Relaxed structures from a DFT study of N on S's site in free-standing monolayer WS2 (2H) under 2% biaxial compression

They can include metastable forms and reference structures, such as a clean host or a free molecule. Learned potentials proposed many of the starting structures, and made any amorphous part.

A slab (NS71W36, charge +2, net moment 1 μB), relaxed in r2SCAN+rVV10:
108
Lattice="18.6395 0 0 -9.3197 16.1423 0 0 0 19" pbc="T T F"
S 0 1.792 7.788
S 3.128 1.792 7.984
S 6.231 1.791 8.022
S 9.32 1.793 8.032
S 12.412 1.793 8.022
S 15.515 1.791 7.985
S -1.562 4.506 7.985
S 1.565 4.504 7.984
S 4.666 4.486 8.019
S 7.77 4.488 8.035
S 10.873 4.486 8.035
S 13.973 4.486 8.02
S -3.108 7.189 8.02
S 0 7.198 8.001
S 3.112 7.19 8.021
S 6.22 7.175 8.035
S 9.32 7.172 8.041
S 12.423 7.177 8.035
S -4.662 9.862 8.031
S -1.554 9.875 8.024
S 1.558 9.873 8.024
S 4.661 9.862 8.031
S 7.767 9.863 8.034
S 10.876 9.861 8.034
S -6.202 12.545 8.02
S -3.097 12.55 8.025
S 6.206 12.543 8.02
S 9.32 12.546 8.02
S 0 12.553 8.026
S 3.1 12.552 8.024
S -7.75 15.227 7.984
S -4.638 15.231 8.003
S -1.545 15.244 8.024
S 1.548 15.242 8.024
S 4.638 15.231 8.005
S 7.753 15.229 7.984
W 0.002 0.065 9.512
W -1.492 2.658 9.514
W 1.492 2.656 9.514
W 12.425 -0.001 9.604
W 4.66 2.679 9.59
W 7.769 2.694 9.618
W 10.872 2.691 9.618
W 13.984 2.679 9.591
W -3.101 5.385 9.59
W 0.003 5.389 9.566
W 3.101 5.386 9.59
W 6.207 5.377 9.617
W 9.322 5.377 9.625
W 12.432 5.38 9.617
W -4.657 8.069 9.617
W -1.549 8.076 9.603
W 1.549 8.075 9.603
W 4.663 8.069 9.617
W 7.768 8.074 9.625
W 10.872 8.071 9.625
W -6.211 10.764 9.617
W -3.109 10.761 9.615
W 0.003 10.761 9.613
W 3.108 10.764 9.615
W 6.212 10.761 9.617
W 9.322 10.764 9.616
W -4.654 13.449 9.603
W 4.659 13.448 9.604
W -7.759 13.455 9.59
W -1.549 13.454 9.613
W 1.55 13.451 9.613
W 7.76 13.459 9.59
W -6.202 16.14 9.567
W -3.105 16.137 9.604
W 0.003 16.139 9.615
W 6.204 16.138 9.568
N -0.001 1.789 10.47
S 3.056 1.791 11.132
S 15.587 1.789 11.133
S -1.525 4.445 11.131
S 1.528 4.443 11.131
S -7.785 15.289 11.13
S 7.788 15.292 11.132
S 6.205 1.788 11.19
S 9.32 1.79 11.204
S 12.438 1.79 11.191
S 4.639 4.471 11.183
S 7.761 4.483 11.207
S 10.882 4.481 11.208
S 14 4.471 11.182
S -3.093 7.168 11.19
S 0 7.164 11.181
S 3.096 7.169 11.189
S 6.211 7.171 11.207
S 9.32 7.173 11.212
S 12.432 7.173 11.206
S -4.659 9.863 11.204
S -1.552 9.864 11.198
S 1.555 9.862 11.198
S 4.659 9.863 11.204
S 7.767 9.873 11.207
S 10.876 9.871 11.206
S -6.213 12.569 11.19
S -3.104 12.557 11.198
S 0 12.553 11.201
S 3.107 12.559 11.199
S 6.217 12.566 11.191
S 9.32 12.576 11.181
S -4.668 15.248 11.181
S -1.556 15.247 11.199
S 1.559 15.245 11.199
S 4.667 15.248 11.18

A slab (NS71W36, charge +1), relaxed in r2SCAN+rVV10:
108
Lattice="18.6395 0 0 -9.3197 16.1423 0 0 0 19" pbc="T T F"
S 0 1.793 7.788
S 3.131 1.791 7.985
S 6.231 1.79 8.021
S 9.321 1.795 8.033
S 12.412 1.791 8.023
S 15.511 1.79 7.985
S -1.562 4.505 7.984
S 1.563 4.504 7.986
S 4.667 4.487 8.021
S 7.771 4.487 8.037
S 10.871 4.486 8.037
S 13.972 4.488 8.022
S -3.111 7.188 8.023
S 0 7.201 8.004
S 3.113 7.189 8.022
S 6.218 7.175 8.036
S 9.321 7.174 8.043
S 12.423 7.176 8.037
S -4.661 9.863 8.033
S -1.554 9.873 8.026
S 1.555 9.873 8.026
S 4.662 9.863 8.033
S 7.768 9.86 8.036
S 10.873 9.86 8.036
S -6.201 12.542 8.021
S -3.099 12.549 8.025
S 3.1 12.549 8.026
S 6.204 12.543 8.022
S 9.32 12.547 8.021
S 0.001 12.555 8.028
S -7.752 15.226 7.984
S -4.636 15.232 8.003
S -1.544 15.242 8.025
S 1.546 15.242 8.026
S 4.637 15.232 8.004
S 7.753 15.228 7.986
W 0.003 0.068 9.513
W -1.497 2.659 9.512
W 1.494 2.653 9.513
W 9.32 0 9.616
W 4.663 2.681 9.59
W 7.768 2.69 9.618
W 10.873 2.69 9.618
W 13.983 2.682 9.591
W -3.098 5.383 9.591
W 0.001 5.391 9.567
W 3.099 5.386 9.59
W 6.209 5.378 9.617
W 9.321 5.38 9.626
W 12.43 5.379 9.618
W -4.66 8.071 9.618
W -1.551 8.075 9.604
W 1.552 8.075 9.604
W 4.661 8.071 9.617
W 7.767 8.071 9.626
W 10.874 8.071 9.626
W -6.212 10.761 9.617
W -3.106 10.761 9.615
W 0.001 10.763 9.613
W 3.107 10.761 9.615
W 6.214 10.761 9.617
W 9.32 10.766 9.617
W -7.758 13.454 9.589
W -4.654 13.451 9.603
W -1.551 13.451 9.613
W 1.552 13.451 9.613
W 4.656 13.451 9.604
W 7.759 13.457 9.59
W -6.204 16.137 9.565
W -3.103 16.138 9.603
W 3.104 16.138 9.604
W 6.204 16.137 9.567
N -0.001 1.793 10.467
S 3.06 1.789 11.129
S 15.584 1.789 11.131
S -1.524 4.443 11.131
S 1.526 4.443 11.129
S -7.786 15.288 11.129
S 7.788 15.29 11.129
S 6.204 1.787 11.19
S 9.32 1.792 11.204
S 12.438 1.788 11.189
S 4.64 4.472 11.181
S 7.761 4.481 11.206
S 10.879 4.481 11.207
S 13.999 4.473 11.182
S -3.096 7.167 11.189
S 0 7.166 11.18
S 3.097 7.168 11.19
S 6.209 7.171 11.206
S 9.32 7.174 11.212
S 12.432 7.171 11.207
S -4.658 9.865 11.204
S -1.551 9.863 11.198
S 1.552 9.863 11.197
S 4.659 9.865 11.203
S 7.767 9.871 11.206
S 10.873 9.871 11.206
S -6.212 12.566 11.189
S -3.107 12.557 11.197
S 0.001 12.555 11.2
S 3.108 12.557 11.197
S 6.214 12.566 11.189
S 9.321 12.578 11.181
S -4.667 15.249 11.179
S -1.555 15.245 11.197
S 1.556 15.245 11.198
S 4.667 15.249 11.18

A slab (NS71W36, net moment 1 μB), relaxed in r2SCAN+rVV10:
108
Lattice="18.6395 0 0 -9.3197 16.1423 0 0 0 19" pbc="T T F"
S 0.001 1.793 7.795
S 3.124 1.794 7.97
S 6.223 1.793 8.015
S 9.32 1.795 8.028
S 12.418 1.793 8.015
S 15.517 1.794 7.97
S -1.562 4.498 7.97
S 1.563 4.498 7.97
S 4.668 4.488 8.011
S 7.77 4.486 8.031
S 10.871 4.486 8.031
S 13.973 4.488 8.011
S -3.11 7.181 8.015
S 0.001 7.192 7.997
S 3.112 7.182 8.015
S 6.217 7.175 8.031
S 9.321 7.174 8.037
S 12.424 7.175 8.031
S -4.661 9.863 8.028
S -1.554 9.87 8.021
S 1.555 9.87 8.021
S 4.662 9.863 8.028
S 7.768 9.861 8.031
S 10.873 9.861 8.031
S -6.208 12.547 8.015
S 6.21 12.547 8.015
S 9.32 12.547 8.011
S -3.102 12.551 8.021
S 0.001 12.555 8.024
S 3.104 12.551 8.021
S -7.758 15.23 7.97
S -4.644 15.236 7.997
S -1.547 15.244 8.021
S 1.549 15.244 8.021
S 4.645 15.236 7.997
S 7.759 15.23 7.97
W 0.001 0.068 9.503
W -1.493 2.656 9.503
W 1.494 2.656 9.503
W 3.106 0 9.557
W 6.211 -0.001 9.597
W 9.32 0 9.61
W 12.43 -0.001 9.597
W 15.535 0 9.557
W 4.652 2.686 9.583
W 7.764 2.689 9.612
W 10.877 2.689 9.612
W 13.989 2.686 9.583
W -3.098 5.375 9.583
W 0.001 5.379 9.557
W 3.1 5.375 9.583
W 6.21 5.378 9.611
W 9.32 5.379 9.62
W 12.431 5.378 9.611
W -4.657 8.069 9.612
W -1.551 8.069 9.597
W 1.552 8.069 9.597
W 4.658 8.069 9.612
W 7.766 8.071 9.62
W 10.875 8.071 9.62
W -6.213 10.764 9.612
W -3.106 10.761 9.61
W 0.001 10.761 9.608
W 3.108 10.761 9.61
W 6.215 10.764 9.612
W 9.32 10.766 9.611
W -7.767 13.461 9.583
W -4.66 13.454 9.597
W -1.553 13.452 9.608
W 1.554 13.452 9.608
W 4.662 13.454 9.597
W 7.768 13.461 9.583
N 0.001 1.793 10.505
S 3.046 1.793 11.13
S 15.595 1.793 11.13
S -1.522 4.43 11.13
S 1.523 4.43 11.13
S -7.796 15.299 11.13
S 7.798 15.299 11.13
S 6.194 1.791 11.183
S 9.321 1.792 11.196
S 12.447 1.791 11.183
S 4.639 4.471 11.177
S 7.76 4.48 11.2
S 10.881 4.48 11.2
S 14.001 4.471 11.177
S -3.094 7.158 11.183
S 0.001 7.153 11.17
S 3.096 7.158 11.183
S 6.207 7.17 11.2
S 9.32 7.174 11.205
S 12.434 7.17 11.2
S -4.658 9.865 11.196
S -1.551 9.858 11.19
S 1.553 9.858 11.19
S 4.66 9.865 11.196
S 7.767 9.872 11.2
S 10.873 9.872 11.2
S -6.22 12.573 11.183
S -3.111 12.559 11.19
S 0.001 12.555 11.193
S 3.112 12.559 11.19
S 6.222 12.573 11.183
S 9.32 12.579 11.177
S -1.559 15.247 11.19
S 1.56 15.247 11.19
S -4.678 15.256 11.17
S 4.679 15.256 11.17

A slab (NS71W36, charge +1), relaxed in HSE06:
108
Lattice="18.5744 0 0 -9.2872 16.0859 0 0 0 19" pbc="T T F"
S 0 1.787 7.801
S 3.119 1.783 7.992
S 6.206 1.784 8.022
S 9.287 1.79 8.03
S 12.369 1.785 8.021
S 15.456 1.783 7.99
S -1.555 4.49 7.99
S 1.555 4.49 7.991
S 4.648 4.47 8.021
S 7.742 4.471 8.034
S 10.833 4.471 8.034
S 13.926 4.471 8.021
S 6.195 7.15 8.033
S 9.287 7.149 8.039
S -3.101 7.163 8.021
S 0 7.176 8.004
S 3.101 7.163 8.02
S 12.38 7.15 8.034
S -4.646 9.829 8.03
S -1.55 9.838 8.022
S 1.549 9.838 8.022
S 4.646 9.829 8.029
S 7.741 9.827 8.033
S 10.834 9.827 8.034
S -6.182 12.5 8.022
S -3.09 12.506 8.023
S -0.001 12.511 8.023
S 3.089 12.506 8.021
S 6.183 12.5 8.02
S 9.288 12.506 8.021
S -7.724 15.175 7.992
S -4.621 15.179 8.006
S -1.541 15.189 8.023
S 1.54 15.19 8.022
S 4.621 15.179 8.003
S 7.725 15.175 7.991
W 0 0.067 9.517
W -1.491 2.648 9.516
W 1.49 2.647 9.517
W 9.287 0 9.607
W 4.644 2.672 9.589
W 7.74 2.681 9.611
W 10.835 2.681 9.61
W 13.931 2.672 9.587
W -3.088 5.366 9.588
W 0 5.375 9.567
W 3.088 5.367 9.588
W 6.187 5.359 9.611
W 9.287 5.361 9.618
W 12.387 5.359 9.611
W -4.644 8.043 9.611
W -1.546 8.048 9.598
W 1.547 8.048 9.597
W 4.644 8.043 9.61
W 7.739 8.043 9.617
W 10.836 8.043 9.618
W -6.191 10.723 9.611
W -3.096 10.724 9.608
W 0 10.726 9.604
W 3.096 10.724 9.606
W 6.191 10.723 9.61
W 9.287 10.729 9.611
W -7.732 13.409 9.589
W -4.638 13.403 9.6
W -1.546 13.404 9.605
W 1.546 13.404 9.604
W 4.639 13.403 9.597
W 7.731 13.409 9.587
W -6.18 16.079 9.568
W -3.092 16.082 9.599
W 3.092 16.082 9.597
W 6.18 16.079 9.566
N -0.001 1.787 10.461
S 3.053 1.781 11.127
S 15.522 1.78 11.125
S -1.52 4.434 11.126
S 1.521 4.435 11.126
S -7.755 15.232 11.127
S 7.754 15.232 11.125
S 6.184 1.781 11.181
S 9.287 1.785 11.192
S 12.391 1.781 11.179
S 4.625 4.458 11.174
S 7.734 4.466 11.195
S 10.84 4.465 11.194
S 13.949 4.457 11.174
S -3.086 7.145 11.18
S 0 7.146 11.171
S 3.087 7.146 11.18
S 6.187 7.146 11.194
S 9.287 7.149 11.199
S 12.388 7.146 11.195
S -4.642 9.831 11.192
S -1.546 9.83 11.186
S 1.547 9.83 11.185
S 4.642 9.831 11.19
S 7.739 9.836 11.194
S 10.834 9.836 11.195
S -6.19 12.521 11.181
S -3.095 12.512 11.186
S 0.001 12.511 11.187
S 3.095 12.512 11.184
S 6.19 12.521 11.179
S 9.287 12.533 11.174
S -4.646 15.194 11.173
S -1.549 15.191 11.186
S 1.549 15.191 11.185
S 4.646 15.193 11.17

A slab (NS71W36, net moment 1 μB), relaxed in HSE06:
108
Lattice="18.5744 0 0 -9.2872 16.0859 0 0 0 19" pbc="T T F"
S 0 1.787 7.805
S 3.113 1.787 7.971
S 6.2 1.788 8.014
S 9.287 1.789 8.028
S 12.375 1.788 8.015
S 15.462 1.787 7.971
S -1.556 4.483 7.971
S 1.557 4.483 7.971
S 4.651 4.472 8.011
S 7.742 4.47 8.031
S 10.833 4.47 8.031
S 13.924 4.472 8.011
S 9.287 7.149 8.037
S -3.1 7.156 8.015
S 0 7.168 7.997
S 3.101 7.157 8.014
S 6.195 7.151 8.031
S 12.38 7.151 8.031
S -4.646 9.829 8.028
S -1.549 9.835 8.021
S 1.55 9.836 8.021
S 4.646 9.829 8.028
S 7.74 9.827 8.031
S 10.835 9.827 8.031
S -6.188 12.504 8.015
S -3.092 12.507 8.021
S 0 12.511 8.024
S 3.092 12.507 8.021
S 6.188 12.504 8.015
S 9.287 12.503 8.011
S -7.731 15.178 7.971
S -4.628 15.183 7.997
S -1.543 15.191 8.021
S 1.543 15.191 8.021
S 4.628 15.183 7.998
S 7.731 15.177 7.971
W 0 0.065 9.501
W -1.492 2.648 9.501
W 1.492 2.649 9.501
W 3.096 0 9.554
W 6.189 -0.001 9.592
W 9.287 0 9.605
W 12.385 -0.001 9.593
W 15.479 0 9.554
W 4.635 2.677 9.579
W 7.736 2.68 9.606
W 10.838 2.68 9.606
W 13.94 2.677 9.579
W -3.088 5.356 9.579
W 0 5.362 9.554
W 3.088 5.356 9.579
W 6.188 5.36 9.605
W 9.287 5.361 9.615
W 12.387 5.36 9.606
W -4.641 8.041 9.606
W -1.546 8.041 9.592
W 1.547 8.041 9.592
W 4.642 8.041 9.606
W 7.739 8.043 9.615
W 10.836 8.043 9.615
W -6.192 10.727 9.606
W -3.096 10.724 9.605
W 0 10.724 9.603
W 3.096 10.724 9.605
W 6.193 10.727 9.607
W 9.287 10.728 9.606
W -7.74 13.414 9.579
W -4.644 13.407 9.592
W -1.548 13.405 9.603
W 1.548 13.405 9.603
W 4.645 13.407 9.593
W 7.741 13.414 9.579
N 0.001 1.787 10.498
S 3.038 1.786 11.122
S 15.538 1.786 11.122
S -1.517 4.418 11.122
S 1.518 4.419 11.122
S -7.767 15.244 11.122
S 7.768 15.243 11.122
S 6.172 1.785 11.173
S 9.287 1.786 11.186
S 12.402 1.785 11.174
S 4.623 4.456 11.168
S 7.733 4.465 11.19
S 10.842 4.465 11.19
S 13.952 4.456 11.168
S -3.084 7.133 11.174
S 0 7.129 11.161
S 3.085 7.134 11.173
S 6.185 7.145 11.19
S 9.287 7.149 11.195
S 12.39 7.145 11.19
S -4.643 9.83 11.186
S -1.547 9.824 11.18
S 1.547 9.824 11.181
S 4.643 9.831 11.186
S 7.74 9.838 11.19
S 10.835 9.838 11.19
S -6.199 12.529 11.174
S -3.101 12.515 11.181
S 0 12.511 11.183
S 3.101 12.515 11.181
S 6.199 12.529 11.174
S 9.287 12.535 11.168
S -4.661 15.202 11.161
S -1.554 15.194 11.18
S 1.554 15.194 11.181
S 4.661 15.202 11.161

A slab (NS71W36, charge -1), relaxed in r2SCAN+rVV10:
108
Lattice="18.6395 0 0 -9.3197 16.1423 0 0 0 19" pbc="T T F"
S 0.001 1.793 7.789
S 3.116 1.8 7.97
S 6.218 1.794 8.019
S 9.32 1.794 8.035
S 12.423 1.794 8.018
S 15.524 1.799 7.968
S -1.563 4.489 7.969
S 1.564 4.488 7.97
S 4.671 4.49 8.014
S 7.77 4.484 8.038
S 10.87 4.485 8.037
S 13.97 4.489 8.013
S -3.109 7.177 8.018
S 0.001 7.184 8.003
S 3.11 7.177 8.019
S 6.216 7.176 8.038
S 9.32 7.174 8.045
S 12.424 7.176 8.037
S -4.661 9.864 8.035
S -1.554 9.867 8.029
S 1.555 9.867 8.029
S 4.661 9.864 8.035
S 7.766 9.861 8.038
S 10.874 9.861 8.038
S 9.32 12.542 8.013
S -6.212 12.551 8.019
S -3.104 12.552 8.029
S 0 12.555 8.032
S 3.105 12.552 8.029
S 6.213 12.55 8.018
S -7.767 15.234 7.97
S -4.651 15.24 8.003
S -1.55 15.244 8.029
S 1.551 15.244 8.029
S 4.652 15.24 8.002
S 7.768 15.234 7.969
W 0.001 0.088 9.503
W -1.478 2.646 9.5
W 1.478 2.646 9.503
W 3.096 0.006 9.558
W 6.206 0.001 9.602
W 9.32 0 9.616
W 12.434 0.001 9.602
W 15.544 0.006 9.558
W 4.648 2.692 9.586
W 7.761 2.687 9.617
W 10.879 2.687 9.616
W 13.993 2.691 9.585
W -3.101 5.369 9.585
W 0 5.368 9.558
W 3.102 5.369 9.586
W 6.21 5.378 9.616
W 9.32 5.378 9.626
W 12.43 5.378 9.615
W -4.655 8.067 9.617
W -1.55 8.064 9.602
W 1.551 8.064 9.602
W 4.655 8.067 9.617
W 7.765 8.072 9.627
W 10.875 8.071 9.626
W -6.214 10.767 9.617
W -3.106 10.761 9.616
W 0 10.759 9.615
W 3.107 10.761 9.616
W 6.214 10.767 9.617
W 9.32 10.765 9.616
W -4.664 13.457 9.602
W -1.554 13.452 9.615
W 1.555 13.452 9.615
W 4.666 13.457 9.602
W 7.775 13.461 9.586
W 10.866 13.461 9.586
N 0 1.793 10.561
S 3.031 1.802 11.135
S 15.61 1.801 11.134
S -1.522 4.414 11.134
S 1.522 4.413 11.134
S -7.811 15.307 11.134
S 7.812 15.307 11.134
S 6.187 1.793 11.188
S 9.321 1.792 11.201
S 12.454 1.793 11.187
S 4.64 4.472 11.181
S 7.76 4.479 11.205
S 10.881 4.479 11.205
S 14.001 4.471 11.179
S 0 7.14 11.172
S -3.093 7.15 11.188
S 3.093 7.15 11.188
S 6.206 7.17 11.205
S 9.32 7.174 11.211
S 12.435 7.169 11.205
S -4.659 9.864 11.201
S -1.552 9.854 11.196
S 1.553 9.854 11.196
S 4.66 9.865 11.201
S 7.766 9.873 11.205
S 10.874 9.873 11.205
S -6.226 12.578 11.188
S -3.115 12.561 11.196
S 0.001 12.555 11.2
S 3.116 12.561 11.195
S 6.227 12.578 11.188
S 9.32 12.579 11.181
S -1.562 15.249 11.196
S 1.564 15.249 11.195
S -4.689 15.262 11.172
S 4.69 15.262 11.171

A slab (NS71W36, charge -1), relaxed in HSE06:
108
Lattice="18.5744 0 0 -9.2872 16.0859 0 0 0 19" pbc="T T F"
S 0 1.787 7.8
S 3.103 1.794 7.972
S 6.195 1.789 8.018
S 9.287 1.789 8.034
S 12.38 1.789 8.019
S 15.471 1.793 7.973
S -1.557 4.471 7.973
S 1.557 4.472 7.973
S 4.654 4.474 8.014
S 7.743 4.469 8.036
S 10.832 4.469 8.036
S 13.921 4.474 8.014
S 9.287 7.149 8.043
S -3.099 7.151 8.019
S 0 7.158 8.004
S 3.099 7.152 8.018
S 6.194 7.152 8.036
S 12.381 7.151 8.036
S -4.645 9.829 8.034
S -1.549 9.832 8.028
S 1.549 9.833 8.028
S 4.645 9.83 8.034
S 7.739 9.827 8.036
S 10.836 9.827 8.036
S -6.191 12.507 8.018
S -3.094 12.509 8.028
S 0 12.511 8.031
S 3.094 12.509 8.028
S 6.191 12.508 8.019
S 9.287 12.499 8.014
S -7.741 15.182 7.973
S -4.636 15.187 8.003
S -1.545 15.192 8.028
S 1.545 15.192 8.028
S 4.636 15.188 8.004
S 7.741 15.182 7.973
W 0.001 0.086 9.504
W -1.473 2.638 9.503
W 1.473 2.638 9.504
W 3.086 0.006 9.556
W 6.184 0.002 9.597
W 9.287 0 9.61
W 12.39 0.001 9.598
W 15.489 0.006 9.557
W 4.632 2.684 9.582
W 7.734 2.679 9.611
W 10.841 2.679 9.611
W 13.943 2.683 9.583
W 0 5.35 9.557
W 15.483 5.35 9.583
W 3.092 5.35 9.582
W 6.189 5.36 9.61
W 9.287 5.36 9.62
W 12.386 5.36 9.61
W -4.639 8.039 9.611
W -1.545 8.036 9.597
W 1.546 8.036 9.597
W 4.639 8.039 9.611
W 7.738 8.044 9.62
W 10.837 8.044 9.62
W -6.192 10.73 9.611
W -3.096 10.724 9.61
W 0 10.722 9.609
W 3.096 10.724 9.61
W 6.193 10.73 9.611
W 9.287 10.727 9.61
W -4.648 13.41 9.597
W -1.549 13.406 9.609
W 1.549 13.406 9.609
W 4.649 13.41 9.598
W 7.748 13.414 9.583
W 10.827 13.414 9.582
N 0 1.787 10.559
S 3.023 1.795 11.128
S 15.553 1.795 11.129
S -1.518 4.4 11.129
S 1.519 4.401 11.128
S -7.782 15.252 11.128
S 7.784 15.252 11.128
S 6.165 1.788 11.178
S 9.287 1.787 11.19
S 12.409 1.788 11.178
S 4.624 4.457 11.171
S 7.732 4.464 11.194
S 10.842 4.464 11.194
S 13.951 4.457 11.172
S -3.083 7.126 11.178
S 0 7.117 11.163
S 3.083 7.126 11.178
S 6.184 7.145 11.194
S 9.287 7.149 11.2
S 12.39 7.145 11.194
S -4.643 9.83 11.19
S -1.547 9.82 11.185
S 1.547 9.82 11.185
S 4.643 9.831 11.19
S 7.739 9.838 11.194
S 10.835 9.838 11.194
S -6.205 12.534 11.178
S -3.104 12.517 11.185
S 0 12.511 11.188
S 3.104 12.517 11.185
S 6.205 12.534 11.178
S 9.288 12.534 11.171
S -4.672 15.208 11.163
S -1.557 15.196 11.184
S 1.557 15.197 11.185
S 4.672 15.208 11.164

A slab (NS71W36, charge -2, net moment 1 μB), relaxed in r2SCAN+rVV10:
108
Lattice="18.6395 0 0 -9.3197 16.1423 0 0 0 19" pbc="T T F"
S 0 1.793 7.791
S 3.118 1.801 7.968
S 6.217 1.794 8.014
S 9.319 1.802 8.019
S 12.422 1.794 8.015
S 15.522 1.8 7.973
S -1.563 4.49 7.969
S 1.564 4.489 7.969
S 4.669 4.492 8.008
S 7.777 4.482 8.027
S 10.864 4.481 8.028
S 13.968 4.496 8.009
S -3.111 7.176 8.014
S -0.001 7.188 7.993
S 3.109 7.176 8.015
S 6.214 7.176 8.038
S 9.32 7.174 8.041
S 12.428 7.177 8.028
S -4.664 9.865 8.028
S -1.547 9.864 8.018
S 1.549 9.864 8.02
S 4.661 9.869 8.029
S 7.767 9.864 8.034
S 10.874 9.861 8.034
S 9.319 12.549 8.001
S -6.213 12.551 8.016
S -3.105 12.551 8.03
S 0 12.554 8.029
S 3.109 12.553 8.02
S 6.212 12.55 8.014
S -7.771 15.232 7.966
S -4.651 15.245 7.998
S -1.548 15.248 8.025
S 1.55 15.244 8.025
S 4.65 15.242 7.998
S 7.773 15.232 7.964
W 0 0.087 9.503
W -1.475 2.647 9.503
W 1.479 2.645 9.503
W 3.095 0.007 9.557
W 6.207 0.002 9.599
W 9.319 0.018 9.612
W 12.433 0.002 9.599
W 15.546 -0.001 9.557
W 4.65 2.697 9.584
W 7.767 2.689 9.613
W 10.872 2.684 9.613
W 13.986 2.7 9.584
W -3.102 5.37 9.584
W 0 5.379 9.558
W 3.102 5.371 9.584
W 6.215 5.37 9.612
W 9.32 5.378 9.622
W 12.427 5.382 9.612
W -4.655 8.072 9.613
W -1.546 8.065 9.599
W 1.546 8.06 9.599
W 4.649 8.076 9.613
W 7.768 8.073 9.622
W 10.879 8.064 9.622
W -3.103 10.75 9.612
W -6.214 10.769 9.613
W 0 10.759 9.611
W 3.105 10.764 9.612
W 6.215 10.769 9.613
W 9.319 10.78 9.612
W 1.56 13.445 9.611
W -4.669 13.465 9.599
W -1.55 13.454 9.611
W 4.665 13.462 9.598
W 7.779 13.462 9.584
W 10.861 13.459 9.584
N 0 1.793 10.564
S 3.035 1.803 11.135
S 15.604 1.801 11.131
S -1.522 4.417 11.134
S 1.523 4.417 11.134
S -7.814 15.305 11.136
S 7.816 15.305 11.138
S 6.187 1.793 11.186
S 9.319 1.8 11.209
S 12.452 1.793 11.185
S 4.639 4.474 11.18
S 7.766 4.476 11.208
S 10.875 4.476 11.206
S 13.998 4.478 11.18
S -0.001 7.146 11.178
S -3.094 7.15 11.187
S 3.093 7.151 11.186
S 6.204 7.17 11.197
S 9.32 7.173 11.206
S 12.438 7.171 11.206
S -4.662 9.866 11.2
S -1.545 9.851 11.198
S 1.547 9.851 11.197
S 4.659 9.871 11.2
S 7.768 9.876 11.201
S 10.873 9.872 11.201
S -6.227 12.578 11.185
S -3.115 12.559 11.187
S 0 12.554 11.194
S 3.12 12.562 11.196
S 6.226 12.577 11.186
S 9.319 12.585 11.188
S 1.562 15.249 11.191
S -4.688 15.266 11.172
S -1.56 15.253 11.191
S 4.687 15.263 11.171

A slab (NS71W36, charge +1, net moment 2 μB), relaxed in HSE06:
108
Lattice="18.5744 0 0 -9.2872 16.0859 0 0 0 19" pbc="T T F"
S 0.002 1.788 7.803
S 3.113 1.785 7.97
S 6.199 1.789 8.014
S 9.289 1.79 8.027
S 12.374 1.786 8.013
S 15.461 1.789 7.969
S -1.556 4.48 7.97
S 1.555 4.486 7.97
S 4.653 4.473 8.01
S 7.742 4.468 8.03
S 10.831 4.472 8.03
S 13.926 4.473 8.011
S 9.29 7.15 8.036
S 12.379 7.149 8.031
S -3.102 7.157 8.014
S 0.002 7.168 7.997
S 3.1 7.155 8.014
S 6.193 7.152 8.03
S -4.644 9.829 8.028
S -1.55 9.833 8.021
S 1.548 9.837 8.02
S 4.648 9.83 8.027
S 7.74 9.825 8.03
S 10.833 9.828 8.031
S -6.188 12.502 8.014
S -3.094 12.509 8.021
S 0.002 12.512 8.023
S 3.091 12.505 8.02
S 6.186 12.505 8.013
S 9.29 12.504 8.01
S -7.732 15.18 7.971
S -4.626 15.183 7.997
S -1.543 15.189 8.02
S 1.541 15.192 8.02
S 4.63 15.183 7.996
S 7.73 15.175 7.969
W -0.003 0.066 9.5
W -1.49 2.645 9.5
W 1.494 2.651 9.5
W 6.191 0.001 9.593
W 9.285 0.001 9.605
W 15.481 0.002 9.553
W 4.633 2.679 9.579
W 7.737 2.678 9.607
W 10.84 2.682 9.606
W 13.937 2.677 9.579
W -3.086 5.358 9.579
W -0.002 5.362 9.554
W 3.09 5.354 9.578
W 6.189 5.361 9.606
W 9.285 5.361 9.615
W 12.388 5.357 9.606
W -4.643 8.04 9.607
W -1.546 8.038 9.593
W 1.548 8.043 9.593
W 4.639 8.041 9.606
W 7.739 8.041 9.615
W 10.838 8.045 9.615
W -6.192 10.725 9.607
W -3.094 10.725 9.605
W -0.002 10.724 9.603
W 3.097 10.721 9.605
W 6.194 10.728 9.606
W 9.285 10.729 9.606
W -7.738 13.416 9.579
W -4.647 13.408 9.593
W -1.547 13.403 9.603
W 1.55 13.407 9.603
W 4.642 13.407 9.592
W 7.741 13.411 9.578
W -6.191 16.084 9.555
W 3.099 16.083 9.592
N 0.006 1.789 10.498
S 3.037 1.785 11.123
S 15.537 1.787 11.122
S -1.517 4.414 11.123
S 1.517 4.42 11.122
S -7.77 15.247 11.123
S 7.767 15.241 11.122
S 6.171 1.787 11.174
S 9.29 1.787 11.187
S 12.402 1.783 11.174
S 4.625 4.457 11.169
S 7.732 4.463 11.191
S 10.84 4.466 11.191
S 13.954 4.456 11.168
S -3.085 7.134 11.175
S 0.003 7.129 11.162
S 3.084 7.132 11.174
S 6.184 7.146 11.191
S 9.289 7.15 11.197
S 12.389 7.143 11.191
S -4.641 9.831 11.188
S -1.547 9.821 11.182
S 1.546 9.825 11.182
S 4.645 9.831 11.187
S 7.739 9.836 11.191
S 10.833 9.839 11.191
S -6.2 12.527 11.175
S -3.102 12.517 11.182
S 0.002 12.512 11.185
S 3.1 12.513 11.181
S 6.197 12.53 11.175
S 9.289 12.536 11.169
S -4.659 15.203 11.163
S -1.554 15.192 11.182
S 1.553 15.196 11.181
S 4.664 15.203 11.161
